Relaxed point defects in As2O3 (Pccn)

Each is one defect in a periodic cell, named by the atoms that it adds and removes. Nearby atoms may have rearranged, and its site needn't be the most stable one. Unless it was free, the lattice is the bulk crystal's, which may come from another functional.

F in place of one O atom (As32FO47, charge +1), loosely relaxed in r2SCAN+rVV10:
80
Lattice="0 0 -10.3183 9.3316 0 -5.1592 0 -12.5929 0" pbc="T T T"
O 8.654 -0.815 -14.785
As 7.289 -1.535 -13.78
As 9.01 -4.495 -13.747
O 6.311 -11.655 -13.621
O 8.083 -3.051 -13.177
O 5.875 -9.408 -12.63
O 3.91 -5.507 -12.226
O 8.613 -5.276 -12.162
O 7.746 -0.779 -12.199
As 6.714 -10.904 -12.016
As 4.968 -7.96 -12.038
As 2.684 -4.452 -11.447
As 7.252 -4.585 -11.17
As 9.004 -1.638 -11.197
O 1.691 -7.155 -11.111
As 4.468 -1.65 -11.091
O 5.371 -11.683 -11.036
O 6.252 -7.158 -11.032
O 3.743 -3.281 -10.615
O 8.021 -3.049 -10.593
O 5.818 -9.421 -10.046
F 1.441 -9.67 -9.936
O 2.944 -5.502 -9.653
As 0.297 -11.104 -9.551
O 7.701 -5.348 -9.585
O 8.611 -0.852 -9.608
As 6.707 -7.944 -9.463
As 2.363 -7.324 -9.473
O 3.937 -0.967 -9.523
As 4.965 -10.903 -9.446
As 4.273 -4.686 -8.596
As 9.051 -4.638 -8.599
As 7.335 -1.666 -8.599
O 6.28 -11.698 -8.469
O 0.895 -6.992 -8.493
As 2.575 -1.681 -8.531
O 1.471 -11.803 -8.397
O 5.402 -7.179 -8.449
O 3.308 -3.274 -8.036
O 8.28 -3.104 -8.014
O 0.785 -9.5 -7.492
O 5.968 -9.411 -7.465
O 3.835 -5.521 -7.06
As 0.263 -7.848 -7.001
O 8.625 -5.38 -7.007
O 7.781 -0.858 -7.033
As 6.756 -10.949 -6.894
As 1.871 -10.824 -6.905
As 5.015 -7.992 -6.864
O 3.056 -0.986 -6.946
As 2.602 -4.713 -5.996
As 7.303 -4.605 -6.015
As 4.384 -1.758 -5.974
As 9.063 -1.667 -6.042
O 0.709 -11.752 -5.859
O 5.418 -11.67 -5.882
O 1.596 -7.275 -5.904
O 6.282 -7.134 -5.872
O 3.569 -3.281 -5.428
O 8.13 -3.093 -5.429
O 1.096 -9.511 -4.873
O 5.867 -9.395 -4.889
O 3.109 -5.566 -4.478
O 7.74 -5.352 -4.426
O 3.986 -1.036 -4.366
As 0.282 -11.023 -4.264
As 5.005 -10.877 -4.311
As 2.012 -8.061 -4.328
As 6.726 -7.908 -4.298
As 4.392 -4.774 -3.5
As 2.628 -1.715 -3.385
O 1.672 -11.749 -3.321
O 0.727 -7.267 -3.291
O 5.401 -7.143 -3.297
O 3.33 -3.348 -2.843
O 1.169 -9.516 -2.209
As 2.134 -10.983 -1.756
O 3.116 -1.001 -1.803
As 0.351 -7.988 -1.684
O 0.894 -11.854 -0.746

F in place of one O atom (As32FO47, charge -1), loosely relaxed in r2SCAN+rVV10:
80
Lattice="0 0 -10.3183 9.3316 0 -5.1592 0 -12.5929 0" pbc="T T T"
O 8.607 -0.938 -14.729
As 8.984 -4.67 -13.75
As 7.273 -1.671 -13.743
O 6.184 -11.7 -13.609
O 8.094 -3.186 -13.161
O 5.657 -9.458 -12.596
O 3.895 -5.412 -12.156
O 8.548 -5.414 -12.155
O 7.695 -0.908 -12.159
As 6.625 -10.886 -12.037
As 4.863 -7.931 -12.005
As 7.269 -4.596 -11.153
As 4.321 -1.7 -11.185
As 9.024 -1.643 -11.167
As 2.581 -4.676 -11.135
O 5.416 -11.746 -10.986
O 1.486 -7.219 -10.951
O 6.227 -7.204 -11.031
O 3.42 -3.158 -10.59
O 8.197 -3.153 -10.578
F 3.286 -9.815 -10.532
O 6 -9.528 -10.012
As 0.449 -10.482 -9.596
O 3.035 -5.421 -9.565
O 7.693 -5.392 -9.585
O 3.913 -0.907 -9.608
O 8.591 -0.884 -9.581
As 6.744 -7.978 -9.475
As 5.023 -10.944 -9.399
As 1.827 -8.198 -9.425
As 4.328 -4.634 -8.574
As 8.998 -4.637 -8.569
As 2.599 -1.647 -8.607
As 7.28 -1.634 -8.564
O 1.585 -11.485 -8.53
O 5.409 -7.255 -8.459
O 0.527 -7.201 -8.462
O 6.421 -11.773 -8.415
O 3.455 -3.137 -8.012
O 8.142 -3.148 -7.996
O 6.044 -9.456 -7.434
O 0.909 -9.412 -7.411
O 3.907 -5.395 -6.991
O 8.54 -5.449 -7.015
O 3.026 -0.853 -7.038
O 7.741 -0.912 -6.969
As 1.918 -10.821 -6.9
As 5.01 -8.077 -6.899
As 0.113 -7.867 -6.856
As 6.802 -11.014 -6.841
As 7.246 -4.683 -6.004
As 2.578 -4.639 -6.007
As 4.308 -1.656 -6.024
As 9.023 -1.724 -5.972
O 0.633 -11.7 -5.944
O 5.398 -11.717 -5.895
O 1.509 -7.158 -5.921
O 6.229 -7.192 -5.86
O 8.141 -3.202 -5.423
O 3.405 -3.122 -5.439
O 5.723 -9.43 -4.869
O 1.039 -9.415 -4.842
As 2.045 -7.991 -4.397
O 3.019 -5.399 -4.427
O 7.672 -5.446 -4.421
O 3.879 -0.884 -4.445
As 0.225 -10.976 -4.322
As 4.898 -10.951 -4.329
As 6.624 -7.978 -4.269
O 1.527 -11.714 -3.383
As 4.341 -4.662 -3.422
As 2.592 -1.699 -3.447
O 0.826 -7.174 -3.295
O 5.33 -7.171 -3.284
O 3.519 -3.148 -2.861
O 1.75 -9.284 -2.288
As 2.355 -10.937 -1.857
O 3.009 -0.935 -1.86
As 0.465 -8.11 -1.799
O 0.968 -11.355 -0.772

F in place of one O atom (As32FO47, atomic moments summing to 0.6 μB), loosely relaxed in r2SCAN+rVV10:
80
Lattice="0 0 -10.3183 9.3316 0 -5.1592 0 -12.5929 0" pbc="T T T"
O 8.588 -0.928 -14.725
As 8.926 -4.589 -13.749
As 7.22 -1.611 -13.741
O 6.237 -11.687 -13.593
O 7.958 -3.174 -13.159
O 5.655 -9.471 -12.593
O 3.896 -5.426 -12.178
O 8.529 -5.388 -12.166
O 7.678 -0.875 -12.153
As 6.622 -10.884 -11.999
As 4.867 -7.941 -12.018
As 2.602 -4.614 -11.202
As 4.36 -1.676 -11.16
As 9.004 -1.644 -11.187
As 7.246 -4.59 -11.146
O 5.382 -11.742 -10.978
O 1.478 -7.18 -10.996
O 6.213 -7.215 -11.028
O 3.504 -3.18 -10.583
O 8.165 -3.135 -10.577
F 2.974 -9.776 -10.373
O 5.914 -9.518 -10.011
As 0.562 -10.654 -9.648
O 2.995 -5.44 -9.616
O 7.683 -5.384 -9.578
O 3.92 -0.923 -9.578
O 8.62 -0.872 -9.594
As 6.697 -7.986 -9.464
As 5.017 -10.97 -9.368
As 2.019 -7.804 -9.418
As 4.298 -4.668 -8.581
As 9.005 -4.639 -8.578
As 2.596 -1.671 -8.583
As 7.315 -1.639 -8.573
O 1.524 -11.605 -8.483
O 5.356 -7.273 -8.45
O 0.641 -7.091 -8.464
O 6.421 -11.752 -8.422
O 3.416 -3.187 -8.011
O 8.185 -3.135 -7.994
O 1.038 -9.373 -7.506
O 6.031 -9.46 -7.431
O 3.84 -5.453 -7.023
O 8.554 -5.438 -7.013
O 3.034 -0.895 -7.013
O 7.778 -0.89 -6.989
As 1.935 -10.825 -6.891
As 5.008 -8.085 -6.866
As 0.195 -7.874 -6.887
As 6.82 -11.002 -6.84
O 0.629 -11.662 -5.953
As 7.234 -4.686 -6.018
As 2.579 -4.629 -6.002
As 4.349 -1.671 -6.02
As 9.016 -1.736 -5.961
O 5.443 -11.718 -5.88
O 1.54 -7.157 -5.907
O 6.243 -7.19 -5.861
O 3.507 -3.172 -5.434
O 8.077 -3.182 -5.421
O 1.119 -9.435 -4.904
O 5.803 -9.437 -4.863
As 2.036 -7.976 -4.364
O 3.021 -5.42 -4.435
O 7.668 -5.443 -4.433
O 3.926 -0.909 -4.437
As 0.261 -10.959 -4.322
As 4.951 -10.939 -4.317
As 6.659 -7.952 -4.266
O 1.589 -11.717 -3.412
As 4.346 -4.666 -3.445
As 2.622 -1.697 -3.441
O 0.746 -7.211 -3.309
O 5.342 -7.181 -3.286
O 3.493 -3.174 -2.849
O 1.478 -9.383 -2.263
As 2.327 -10.954 -1.884
O 3.048 -0.923 -1.857
As 0.348 -8.071 -1.789
O 1.036 -11.591 -0.764
